Relaxed crystal structures

Ni2Co(PO4)2 (P21), relaxed in r2SCAN+U:
{"group": "P2_1", "cell": {"a": 5.884, "b": 4.713, "c": 10.19, "beta": 91.17}, "sites": [["Ni", "2a", -0.0034, 0, 0.2529], ["Ni", "2a", 0.258, 0.5131, 0.4756], ["Co", "2a", 0.2622, 0.9804, 0.9765], ["P", "2a", 0.242, 0.4236, 0.1576], ["P", "2a", 0.25, 0.0773, 0.6531], ["O", "2a", 0.0356, 0.2327, 0.5869], ["O", "2a", 0.0282, 0.2678, 0.0934], ["O", "2a", 0.2244, 0.7464, 0.1515], ["O", "2a", 0.2325, 0.7542, 0.6466], ["O", "2a", 0.2449, 0.3067, 0.2987], ["O", "2a", 0.2476, 0.1913, 0.7945], ["O", "2a", 0.4374, 0.3105, 0.0747], ["O", "2a", 0.4475, 0.1977, 0.5745]]}

CaNi8Co3(PO4)8 (P1), relaxed in r2SCAN+U:
{"group": "P1", "cell": {"a": 7.588, "b": 11.34, "c": 7.61, "alpha": 104.34, "beta": 76.93, "gamma": 74.1}, "sites": [["Ni", "1a", 0.1245, 0.7471, 0.872], ["Ni", "1a", 0.625, 0.2573, 0.3784], ["Ni", "1a", 0.6095, 0.5256, 0.6544], ["Ni", "1a", 0.1242, 0.4792, 0.6191], ["Ni", "1a", 0.6266, 0.7437, 0.377], ["Ni", "1a", 0.1275, 0.2603, 0.8876], ["Ni", "1a", 0.1095, 0.5292, 0.1535], ["Ni", "1a", 0.6296, 0.4771, 0.1194], ["Ca", "1a", 0.635, 0.0277, 0.64], ["Co", "1a", 0.6419, 0.9746, 0.1034], ["Co", "1a", 0.1274, 0.0245, 0.1427], ["Co", "1a", 0.1545, 0.974, 0.593], ["P", "1a", 0.487, 0.8373, 0.7625], ["P", "1a", 0.8548, 0.1595, 0.9313], ["P", "1a", 0.9121, 0.3511, 0.3437], ["P", "1a", 0.76, 0.6543, 0.9961], ["P", "1a", 0.9936, 0.8372, 0.2505], ["P", "1a", 0.339, 0.1608, 0.4184], ["P", "1a", 0.4086, 0.3574, 0.8444], ["P", "1a", 0.261, 0.6536, 0.493], ["O", "1a", 0.6957, 0.4157, 0.346], ["O", "1a", 0.8239, 0.5875, 0.1446], ["O", "1a", 0.4281, 0.902, 0.6118], ["O", "1a", 0.0666, 0.1031, 0.938], ["O", "1a", 0.3107, 0.8462, 0.916], ["O", "1a", 0.2013, 0.1498, 0.59], ["O", "1a", 0.56, 0.3577, 0.6734], ["O", "1a", 0.9317, 0.6492, 0.8399], ["O", "1a", 0.6153, 0.6981, 0.6313], ["O", "1a", 0.8314, 0.3004, 0.9389], ["O", "1a", 0.9239, 0.2113, 0.3312], ["O", "1a", 0.633, 0.7937, 0.128], ["O", "1a", 0.6033, 0.9133, 0.8473], ["O", "1a", 0.8672, 0.0739, 0.7357], ["O", "1a", 0.9101, 0.4296, 0.5406], ["O", "1a", 0.643, 0.5755, 0.9176], ["O", "1a", 0.1928, 0.4209, 0.8464], ["O", "1a", 0.3204, 0.5876, 0.6434], ["O", "1a", 0.9283, 0.9043, 0.1045], ["O", "1a", 0.5577, 0.0971, 0.403], ["O", "1a", 0.8256, 0.8352, 0.4008], ["O", "1a", 0.6985, 0.1514, 0.0896], ["O", "1a", 0.0611, 0.3594, 0.1786], ["O", "1a", 0.4358, 0.6461, 0.338], ["O", "1a", 0.129, 0.6997, 0.1204], ["O", "1a", 0.3218, 0.3017, 0.4343], ["O", "1a", 0.4191, 0.2195, 0.8376], ["O", "1a", 0.1367, 0.7943, 0.6197], ["O", "1a", 0.0963, 0.9245, 0.3406], ["O", "1a", 0.3344, 0.0785, 0.2269], ["O", "1a", 0.411, 0.4361, 0.0382], ["O", "1a", 0.1412, 0.5767, 0.4154]]}

Ni8Co3Ge(PO4)8 (P1), relaxed in r2SCAN+U:
{"group": "P1", "cell": {"a": 7.61, "b": 11.252, "c": 7.635, "alpha": 104.24, "beta": 76.61, "gamma": 74.28}, "sites": [["Ni", "1a", 0.1245, 0.7471, 0.872], ["Ni", "1a", 0.6184, 0.2573, 0.3802], ["Ni", "1a", 0.6073, 0.5267, 0.6545], ["Ni", "1a", 0.1208, 0.4781, 0.6186], ["Ni", "1a", 0.6247, 0.7444, 0.3759], ["Ni", "1a", 0.1271, 0.2569, 0.8853], ["Ni", "1a", 0.1081, 0.5279, 0.1533], ["Ni", "1a", 0.6265, 0.4774, 0.1199], ["Ge", "1a", 0.6429, 0.0338, 0.6516], ["Co", "1a", 0.6367, 0.9748, 0.1054], ["Co", "1a", 0.1196, 0.0241, 0.1444], ["Co", "1a", 0.151, 0.9732, 0.5901], ["P", "1a", 0.4823, 0.842, 0.7591], ["P", "1a", 0.8492, 0.1604, 0.9353], ["P", "1a", 0.9075, 0.3508, 0.3433], ["P", "1a", 0.7586, 0.6535, 0.9938], ["P", "1a", 0.9921, 0.834, 0.2501], ["P", "1a", 0.332, 0.1608, 0.4154], ["P", "1a", 0.4092, 0.3544, 0.8447], ["P", "1a", 0.2593, 0.6532, 0.4933], ["O", "1a", 0.692, 0.4167, 0.3465], ["O", "1a", 0.8214, 0.5866, 0.1419], ["O", "1a", 0.4211, 0.9013, 0.6072], ["O", "1a", 0.0604, 0.1017, 0.9373], ["O", "1a", 0.3109, 0.8491, 0.9162], ["O", "1a", 0.1952, 0.1502, 0.5889], ["O", "1a", 0.5592, 0.3552, 0.6737], ["O", "1a", 0.9313, 0.6482, 0.8384], ["O", "1a", 0.6161, 0.7019, 0.6349], ["O", "1a", 0.8288, 0.3003, 0.9362], ["O", "1a", 0.9168, 0.2105, 0.3313], ["O", "1a", 0.6307, 0.7939, 0.1237], ["O", "1a", 0.5948, 0.9263, 0.8422], ["O", "1a", 0.8593, 0.0704, 0.7413], ["O", "1a", 0.9062, 0.4297, 0.5392], ["O", "1a", 0.6417, 0.5742, 0.916], ["O", "1a", 0.1947, 0.4161, 0.8458], ["O", "1a", 0.3198, 0.587, 0.6429], ["O", "1a", 0.9262, 0.9035, 0.1063], ["O", "1a", 0.5504, 0.0961, 0.3917], ["O", "1a", 0.8302, 0.8244, 0.3977], ["O", "1a", 0.6915, 0.1538, 0.0922], ["O", "1a", 0.0573, 0.3579, 0.1774], ["O", "1a", 0.4335, 0.647, 0.3386], ["O", "1a", 0.1315, 0.6972, 0.1153], ["O", "1a", 0.3154, 0.3036, 0.4351], ["O", "1a", 0.4216, 0.2139, 0.8403], ["O", "1a", 0.1334, 0.7941, 0.6212], ["O", "1a", 0.0931, 0.9223, 0.3413], ["O", "1a", 0.3226, 0.0808, 0.2256], ["O", "1a", 0.4102, 0.4335, 0.0382], ["O", "1a", 0.1417, 0.5749, 0.4146]]}

PbNi8Co3(PO4)8 (P1), relaxed in r2SCAN+U:
{"group": "P1", "cell": {"a": 7.682, "b": 11.344, "c": 7.68, "alpha": 104.04, "beta": 76.17, "gamma": 74.49}, "sites": [["Ni", "1a", 0.1245, 0.7471, 0.872], ["Ni", "1a", 0.6222, 0.2595, 0.3804], ["Ni", "1a", 0.6074, 0.5264, 0.6618], ["Ni", "1a", 0.1208, 0.4803, 0.6233], ["Ni", "1a", 0.628, 0.7399, 0.3797], ["Ni", "1a", 0.1264, 0.2658, 0.8991], ["Ni", "1a", 0.1084, 0.5313, 0.1598], ["Ni", "1a", 0.6314, 0.476, 0.1217], ["Pb", "1a", 0.6565, 0.0356, 0.6418], ["Co", "1a", 0.6407, 0.9729, 0.107], ["Co", "1a", 0.1242, 0.025, 0.1537], ["Co", "1a", 0.1718, 0.9679, 0.5806], ["P", "1a", 0.4836, 0.8373, 0.7663], ["P", "1a", 0.8689, 0.1593, 0.9441], ["P", "1a", 0.9076, 0.3542, 0.353], ["P", "1a", 0.7608, 0.6538, 0.9993], ["P", "1a", 0.995, 0.8317, 0.2484], ["P", "1a", 0.3356, 0.1625, 0.4188], ["P", "1a", 0.4038, 0.3625, 0.8528], ["P", "1a", 0.2642, 0.6515, 0.4949], ["O", "1a", 0.6947, 0.4172, 0.3526], ["O", "1a", 0.8241, 0.586, 0.145], ["O", "1a", 0.4308, 0.8991, 0.6132], ["O", "1a", 0.07, 0.1149, 0.9676], ["O", "1a", 0.3061, 0.8475, 0.9184], ["O", "1a", 0.2078, 0.148, 0.5933], ["O", "1a", 0.5562, 0.3577, 0.6785], ["O", "1a", 0.9311, 0.6502, 0.8435], ["O", "1a", 0.6115, 0.6983, 0.6382], ["O", "1a", 0.8361, 0.2994, 0.9418], ["O", "1a", 0.917, 0.2155, 0.3454], ["O", "1a", 0.6338, 0.7922, 0.1319], ["O", "1a", 0.5976, 0.913, 0.854], ["O", "1a", 0.9029, 0.0637, 0.7502], ["O", "1a", 0.9047, 0.4338, 0.5475], ["O", "1a", 0.6458, 0.5749, 0.9214], ["O", "1a", 0.192, 0.425, 0.8532], ["O", "1a", 0.3193, 0.5867, 0.6455], ["O", "1a", 0.9268, 0.902, 0.1091], ["O", "1a", 0.5547, 0.0991, 0.3896], ["O", "1a", 0.8347, 0.8193, 0.3944], ["O", "1a", 0.7043, 0.1511, 0.0924], ["O", "1a", 0.0557, 0.3641, 0.1891], ["O", "1a", 0.4393, 0.6435, 0.3404], ["O", "1a", 0.135, 0.6974, 0.1154], ["O", "1a", 0.3167, 0.3042, 0.4391], ["O", "1a", 0.4079, 0.2274, 0.8579], ["O", "1a", 0.1425, 0.7923, 0.6185], ["O", "1a", 0.0895, 0.9221, 0.3443], ["O", "1a", 0.3262, 0.0809, 0.2321], ["O", "1a", 0.4094, 0.4425, 0.0415], ["O", "1a", 0.1453, 0.5756, 0.4179]]}

HgNi8Co3(PO4)8 (P1), relaxed in r2SCAN+U:
{"group": "P1", "cell": {"a": 7.615, "b": 11.321, "c": 7.617, "alpha": 104.24, "beta": 76.73, "gamma": 74.18}, "sites": [["Ni", "1a", 0.1245, 0.7471, 0.872], ["Ni", "1a", 0.6243, 0.257, 0.3794], ["Ni", "1a", 0.609, 0.5258, 0.6556], ["Ni", "1a", 0.1233, 0.4788, 0.62], ["Ni", "1a", 0.6259, 0.7431, 0.3775], ["Ni", "1a", 0.1265, 0.2602, 0.889], ["Ni", "1a", 0.1085, 0.5289, 0.1549], ["Ni", "1a", 0.6294, 0.4764, 0.1197], ["Hg", "1a", 0.6462, 0.0336, 0.6359], ["Co", "1a", 0.6411, 0.9739, 0.1026], ["Co", "1a", 0.1279, 0.0238, 0.1438], ["Co", "1a", 0.1598, 0.9712, 0.5885], ["P", "1a", 0.4862, 0.8382, 0.7617], ["P", "1a", 0.8561, 0.1589, 0.9348], ["P", "1a", 0.911, 0.351, 0.3454], ["P", "1a", 0.7603, 0.6537, 0.9962], ["P", "1a", 0.9924, 0.837, 0.2509], ["P", "1a", 0.337, 0.1606, 0.4199], ["P", "1a", 0.4078, 0.3574, 0.8458], ["P", "1a", 0.2618, 0.6522, 0.4931], ["O", "1a", 0.6954, 0.4154, 0.3472], ["O", "1a", 0.8236, 0.5868, 0.1446], ["O", "1a", 0.4268, 0.9, 0.6091], ["O", "1a", 0.0653, 0.1053, 0.9449], ["O", "1a", 0.3102, 0.8465, 0.9156], ["O", "1a", 0.2004, 0.1497, 0.5918], ["O", "1a", 0.5594, 0.3565, 0.6743], ["O", "1a", 0.932, 0.6488, 0.8401], ["O", "1a", 0.6153, 0.6984, 0.6324], ["O", "1a", 0.8305, 0.2993, 0.9379], ["O", "1a", 0.9223, 0.2112, 0.3339], ["O", "1a", 0.6332, 0.7931, 0.1277], ["O", "1a", 0.6007, 0.9148, 0.8484], ["O", "1a", 0.8779, 0.0682, 0.7381], ["O", "1a", 0.909, 0.4298, 0.5418], ["O", "1a", 0.6439, 0.5746, 0.9179], ["O", "1a", 0.193, 0.4206, 0.8477], ["O", "1a", 0.3206, 0.5867, 0.6439], ["O", "1a", 0.9272, 0.9044, 0.1057], ["O", "1a", 0.5572, 0.0962, 0.4], ["O", "1a", 0.8256, 0.8325, 0.4009], ["O", "1a", 0.6975, 0.1511, 0.0905], ["O", "1a", 0.0594, 0.3594, 0.18], ["O", "1a", 0.4364, 0.6448, 0.3379], ["O", "1a", 0.1274, 0.6994, 0.1208], ["O", "1a", 0.3213, 0.3015, 0.4359], ["O", "1a", 0.4149, 0.2197, 0.843], ["O", "1a", 0.1374, 0.7929, 0.619], ["O", "1a", 0.0953, 0.9237, 0.3408], ["O", "1a", 0.3327, 0.0784, 0.229], ["O", "1a", 0.4103, 0.4364, 0.0389], ["O", "1a", 0.1428, 0.575, 0.4156]]}

Mg7Sn(CO3)8 (R-3), no spin, relaxed in r2SCAN+U:
{"group": "R-3", "cell": {"a": 9.395, "c": 15.461}, "sites": [["Mg", "3a", 0, 0, 0], ["Mg", "9d", 0.5, 0, 0.5], ["Mg", "9e", 0.5, 0, 0], ["Sn", "3b", 0, 0, 0.5], ["C", "6c", 0, 0, 0.2469], ["C", "18f", 0.0091, 0.5019, 0.7451], ["O", "18f", 0.0006, 0.3669, 0.2463], ["O", "18f", 0.0028, 0.8642, 0.2469], ["O", "18f", 0.0244, 0.1864, 0.0826], ["O", "18f", 0.0312, 0.8212, 0.5999]]}

Mg7Ge(CO3)8 (R-3), no spin, relaxed in r2SCAN+U:
{"group": "R-3", "cell": {"a": 9.349, "c": 15.225}, "sites": [["Mg", "3a", 0, 0, 0], ["Mg", "9d", 0.5, 0, 0.5], ["Mg", "9e", 0.5, 0, 0], ["Ge", "3b", 0, 0, 0.5], ["C", "6c", 0, 0, 0.2483], ["C", "18f", 0.0056, 0.5012, 0.7471], ["O", "18f", 0.0005, 0.3648, 0.2479], ["O", "18f", 0.0015, 0.8631, 0.2483], ["O", "18f", 0.026, 0.1895, 0.083], ["O", "18f", 0.0291, 0.8249, 0.5934]]}

PbMg7(CO3)8 (R-3), no spin, relaxed in r2SCAN+U:
{"group": "R-3", "cell": {"a": 9.417, "c": 15.523}, "sites": [["Pb", "3a", 0, 0, 0], ["Mg", "3b", 0, 0, 0.5], ["Mg", "9d", 0.5, 0, 0.5], ["Mg", "9e", 0.5, 0, 0], ["C", "6c", 0, 0, 0.2533], ["C", "18f", 0.0104, 0.5018, 0.2448], ["O", "18f", 0.001, 0.3684, 0.7452], ["O", "18f", 0.003, 0.8646, 0.7467], ["O", "18f", 0.0238, 0.1849, 0.5826], ["O", "18f", 0.0316, 0.8186, 0.1018]]}

ZnNi8Co3(PO4)8 (P1), relaxed in r2SCAN+U:
{"group": "P1", "cell": {"a": 7.547, "b": 11.22, "c": 7.532, "alpha": 104.33, "beta": 77.38, "gamma": 73.88}, "sites": [["Ni", "1a", 0.1245, 0.7471, 0.872], ["Ni", "1a", 0.6255, 0.2521, 0.3777], ["Ni", "1a", 0.6099, 0.5246, 0.6472], ["Ni", "1a", 0.1266, 0.4752, 0.6147], ["Ni", "1a", 0.6233, 0.7482, 0.3718], ["Ni", "1a", 0.1241, 0.2532, 0.8779], ["Ni", "1a", 0.1088, 0.5248, 0.1483], ["Ni", "1a", 0.6258, 0.4759, 0.1155], ["Zn", "1a", 0.6287, 0.0289, 0.6369], ["Co", "1a", 0.6405, 0.9758, 0.095], ["Co", "1a", 0.1297, 0.0231, 0.1327], ["Co", "1a", 0.1402, 0.9759, 0.5966], ["P", "1a", 0.487, 0.8427, 0.7527], ["P", "1a", 0.8383, 0.1576, 0.9197], ["P", "1a", 0.9125, 0.3467, 0.3369], ["P", "1a", 0.7594, 0.6531, 0.9896], ["P", "1a", 0.9856, 0.8434, 0.2546], ["P", "1a", 0.3393, 0.1565, 0.4196], ["P", "1a", 0.4117, 0.3475, 0.8372], ["P", "1a", 0.2593, 0.6529, 0.49], ["O", "1a", 0.6946, 0.4128, 0.3406], ["O", "1a", 0.8213, 0.5872, 0.1423], ["O", "1a", 0.423, 0.9063, 0.601], ["O", "1a", 0.0547, 0.0936, 0.9168], ["O", "1a", 0.3152, 0.8483, 0.9099], ["O", "1a", 0.1887, 0.1512, 0.5866], ["O", "1a", 0.5619, 0.3532, 0.67], ["O", "1a", 0.9332, 0.6463, 0.8337], ["O", "1a", 0.6178, 0.7013, 0.6254], ["O", "1a", 0.8241, 0.2988, 0.93], ["O", "1a", 0.9252, 0.2051, 0.3219], ["O", "1a", 0.6328, 0.7947, 0.118], ["O", "1a", 0.6011, 0.9254, 0.833], ["O", "1a", 0.8388, 0.0743, 0.7238], ["O", "1a", 0.9119, 0.4253, 0.5352], ["O", "1a", 0.64, 0.5743, 0.9119], ["O", "1a", 0.1941, 0.4134, 0.8406], ["O", "1a", 0.3222, 0.5867, 0.6419], ["O", "1a", 0.9263, 0.9068, 0.1004], ["O", "1a", 0.5561, 0.0917, 0.4166], ["O", "1a", 0.812, 0.8508, 0.4109], ["O", "1a", 0.6883, 0.1515, 0.0864], ["O", "1a", 0.0617, 0.3533, 0.1696], ["O", "1a", 0.4324, 0.6467, 0.3339], ["O", "1a", 0.1161, 0.7018, 0.1277], ["O", "1a", 0.326, 0.2977, 0.4302], ["O", "1a", 0.4241, 0.2057, 0.8222], ["O", "1a", 0.1319, 0.7942, 0.6191], ["O", "1a", 0.0991, 0.9259, 0.3366], ["O", "1a", 0.3395, 0.0738, 0.2236], ["O", "1a", 0.4112, 0.4257, 0.0355], ["O", "1a", 0.1403, 0.5738, 0.4121]]}

Ni8Co3Sn(PO4)8 (P1), relaxed in r2SCAN+U:
{"group": "P1", "cell": {"a": 7.682, "b": 11.263, "c": 7.684, "alpha": 104.05, "beta": 75.92, "gamma": 74.74}, "sites": [["Ni", "1a", 0.1245, 0.7471, 0.872], ["Ni", "1a", 0.6175, 0.258, 0.3842], ["Ni", "1a", 0.6053, 0.5272, 0.6602], ["Ni", "1a", 0.1183, 0.4792, 0.6223], ["Ni", "1a", 0.6255, 0.7411, 0.3777], ["Ni", "1a", 0.1236, 0.2626, 0.8947], ["Ni", "1a", 0.1069, 0.5293, 0.1584], ["Ni", "1a", 0.6284, 0.4745, 0.1203], ["Sn", "1a", 0.6578, 0.036, 0.6393], ["Co", "1a", 0.6369, 0.9739, 0.1064], ["Co", "1a", 0.119, 0.025, 0.1533], ["Co", "1a", 0.1642, 0.9691, 0.5837], ["P", "1a", 0.482, 0.8413, 0.7631], ["P", "1a", 0.8616, 0.1573, 0.9454], ["P", "1a", 0.9044, 0.3531, 0.3511], ["P", "1a", 0.7592, 0.6531, 0.9969], ["P", "1a", 0.9937, 0.8312, 0.2491], ["P", "1a", 0.3286, 0.1621, 0.4177], ["P", "1a", 0.4032, 0.3587, 0.8505], ["P", "1a", 0.2629, 0.651, 0.4942], ["O", "1a", 0.692, 0.4165, 0.3513], ["O", "1a", 0.8212, 0.5855, 0.1428], ["O", "1a", 0.4283, 0.9026, 0.6103], ["O", "1a", 0.0647, 0.1122, 0.9633], ["O", "1a", 0.3073, 0.8496, 0.9172], ["O", "1a", 0.1959, 0.1493, 0.5919], ["O", "1a", 0.5546, 0.357, 0.6778], ["O", "1a", 0.9304, 0.6495, 0.8414], ["O", "1a", 0.6108, 0.7012, 0.6371], ["O", "1a", 0.8314, 0.297, 0.9384], ["O", "1a", 0.9131, 0.2137, 0.344], ["O", "1a", 0.6323, 0.7928, 0.1282], ["O", "1a", 0.5958, 0.9212, 0.8468], ["O", "1a", 0.8903, 0.0573, 0.7559], ["O", "1a", 0.9019, 0.4336, 0.545], ["O", "1a", 0.6436, 0.574, 0.9193], ["O", "1a", 0.1915, 0.4218, 0.8523], ["O", "1a", 0.3186, 0.5859, 0.6443], ["O", "1a", 0.9263, 0.9023, 0.1102], ["O", "1a", 0.5454, 0.0964, 0.3907], ["O", "1a", 0.833, 0.8188, 0.3962], ["O", "1a", 0.6976, 0.1518, 0.098], ["O", "1a", 0.0533, 0.3618, 0.1858], ["O", "1a", 0.4375, 0.6437, 0.3389], ["O", "1a", 0.1327, 0.6961, 0.1142], ["O", "1a", 0.3134, 0.3045, 0.4396], ["O", "1a", 0.4095, 0.2205, 0.8494], ["O", "1a", 0.1416, 0.7922, 0.6196], ["O", "1a", 0.0913, 0.92, 0.3435], ["O", "1a", 0.3198, 0.0824, 0.2294], ["O", "1a", 0.408, 0.4374, 0.0407], ["O", "1a", 0.1439, 0.5747, 0.4171]]}

CdNi8Co3(PO4)8 (P1), relaxed in r2SCAN+U:
{"group": "P1", "cell": {"a": 7.587, "b": 11.311, "c": 7.594, "alpha": 104.34, "beta": 76.99, "gamma": 74.06}, "sites": [["Ni", "1a", 0.1245, 0.7471, 0.872], ["Ni", "1a", 0.625, 0.2562, 0.3778], ["Ni", "1a", 0.6096, 0.5252, 0.6529], ["Ni", "1a", 0.1245, 0.4784, 0.6182], ["Ni", "1a", 0.6258, 0.7443, 0.376], ["Ni", "1a", 0.1265, 0.2587, 0.8855], ["Ni", "1a", 0.1092, 0.5282, 0.1526], ["Ni", "1a", 0.6287, 0.4768, 0.1185], ["Cd", "1a", 0.636, 0.0294, 0.6374], ["Co", "1a", 0.6416, 0.9748, 0.1017], ["Co", "1a", 0.1279, 0.0241, 0.1403], ["Co", "1a", 0.153, 0.974, 0.593], ["P", "1a", 0.487, 0.8384, 0.7604], ["P", "1a", 0.8515, 0.159, 0.9289], ["P", "1a", 0.9121, 0.3501, 0.3423], ["P", "1a", 0.76, 0.6539, 0.9947], ["P", "1a", 0.992, 0.8387, 0.2516], ["P", "1a", 0.3383, 0.1601, 0.4185], ["P", "1a", 0.4093, 0.3552, 0.8429], ["P", "1a", 0.2608, 0.6532, 0.4924], ["O", "1a", 0.6954, 0.4151, 0.3451], ["O", "1a", 0.8234, 0.5872, 0.144], ["O", "1a", 0.4266, 0.9021, 0.6088], ["O", "1a", 0.0638, 0.1012, 0.934], ["O", "1a", 0.3117, 0.8464, 0.9147], ["O", "1a", 0.1986, 0.1504, 0.5895], ["O", "1a", 0.5605, 0.3561, 0.6725], ["O", "1a", 0.9321, 0.6485, 0.8385], ["O", "1a", 0.616, 0.6986, 0.6301], ["O", "1a", 0.8295, 0.3, 0.9368], ["O", "1a", 0.9239, 0.2099, 0.329], ["O", "1a", 0.6331, 0.7938, 0.1259], ["O", "1a", 0.6025, 0.9158, 0.8452], ["O", "1a", 0.8645, 0.0731, 0.732], ["O", "1a", 0.9105, 0.4285, 0.5395], ["O", "1a", 0.6427, 0.5751, 0.9163], ["O", "1a", 0.1934, 0.4191, 0.8452], ["O", "1a", 0.321, 0.5871, 0.6431], ["O", "1a", 0.9279, 0.9051, 0.1042], ["O", "1a", 0.5577, 0.096, 0.4037], ["O", "1a", 0.823, 0.8377, 0.403], ["O", "1a", 0.696, 0.1512, 0.0881], ["O", "1a", 0.0609, 0.3581, 0.1767], ["O", "1a", 0.4352, 0.6459, 0.337], ["O", "1a", 0.1257, 0.7001, 0.122], ["O", "1a", 0.3226, 0.3011, 0.4333], ["O", "1a", 0.4185, 0.2167, 0.8362], ["O", "1a", 0.136, 0.794, 0.6196], ["O", "1a", 0.0976, 0.9243, 0.3397], ["O", "1a", 0.3348, 0.0778, 0.2263], ["O", "1a", 0.411, 0.434, 0.0376], ["O", "1a", 0.1414, 0.5758, 0.4147]]}

MgNi8Co3(PO4)8 (P1), relaxed in r2SCAN+U:
{"group": "P1", "cell": {"a": 7.537, "b": 11.217, "c": 7.537, "alpha": 104.47, "beta": 77.4, "gamma": 73.98}, "sites": [["Ni", "1a", 0.1245, 0.7471, 0.872], ["Ni", "1a", 0.6247, 0.2522, 0.377], ["Ni", "1a", 0.6094, 0.5244, 0.6468], ["Ni", "1a", 0.1261, 0.4754, 0.6144], ["Ni", "1a", 0.6238, 0.7484, 0.3719], ["Ni", "1a", 0.1231, 0.2531, 0.8765], ["Ni", "1a", 0.1089, 0.5245, 0.1476], ["Ni", "1a", 0.6255, 0.4756, 0.1147], ["Mg", "1a", 0.6235, 0.0259, 0.6362], ["Co", "1a", 0.6407, 0.9758, 0.0961], ["Co", "1a", 0.1284, 0.0235, 0.1319], ["Co", "1a", 0.1393, 0.9762, 0.5975], ["P", "1a", 0.4884, 0.8426, 0.7538], ["P", "1a", 0.8369, 0.1571, 0.9177], ["P", "1a", 0.912, 0.3467, 0.336], ["P", "1a", 0.759, 0.6531, 0.9899], ["P", "1a", 0.9868, 0.8433, 0.2546], ["P", "1a", 0.3385, 0.1566, 0.418], ["P", "1a", 0.4113, 0.3469, 0.8361], ["P", "1a", 0.2592, 0.6532, 0.4899], ["O", "1a", 0.694, 0.4128, 0.3398], ["O", "1a", 0.8211, 0.5871, 0.1419], ["O", "1a", 0.4267, 0.9092, 0.6036], ["O", "1a", 0.0542, 0.0929, 0.9139], ["O", "1a", 0.3154, 0.8484, 0.9095], ["O", "1a", 0.1874, 0.1512, 0.5848], ["O", "1a", 0.5612, 0.3534, 0.6694], ["O", "1a", 0.9326, 0.6466, 0.8339], ["O", "1a", 0.6168, 0.7011, 0.6243], ["O", "1a", 0.8235, 0.2985, 0.929], ["O", "1a", 0.9246, 0.2051, 0.3209], ["O", "1a", 0.6327, 0.7948, 0.1193], ["O", "1a", 0.6045, 0.9236, 0.8334], ["O", "1a", 0.8341, 0.0746, 0.7236], ["O", "1a", 0.9115, 0.4254, 0.5344], ["O", "1a", 0.6391, 0.5746, 0.9117], ["O", "1a", 0.1935, 0.4132, 0.84], ["O", "1a", 0.3217, 0.5867, 0.6414], ["O", "1a", 0.9273, 0.9069, 0.1007], ["O", "1a", 0.5543, 0.0919, 0.4164], ["O", "1a", 0.8126, 0.8523, 0.4112], ["O", "1a", 0.6881, 0.1514, 0.0861], ["O", "1a", 0.0615, 0.3531, 0.1687], ["O", "1a", 0.4324, 0.647, 0.3337], ["O", "1a", 0.1163, 0.7016, 0.1273], ["O", "1a", 0.3251, 0.2981, 0.4295], ["O", "1a", 0.4246, 0.2049, 0.8187], ["O", "1a", 0.1329, 0.7948, 0.6195], ["O", "1a", 0.1016, 0.9254, 0.336], ["O", "1a", 0.3387, 0.0743, 0.2216], ["O", "1a", 0.4109, 0.4249, 0.0348], ["O", "1a", 0.1392, 0.5746, 0.412]]}
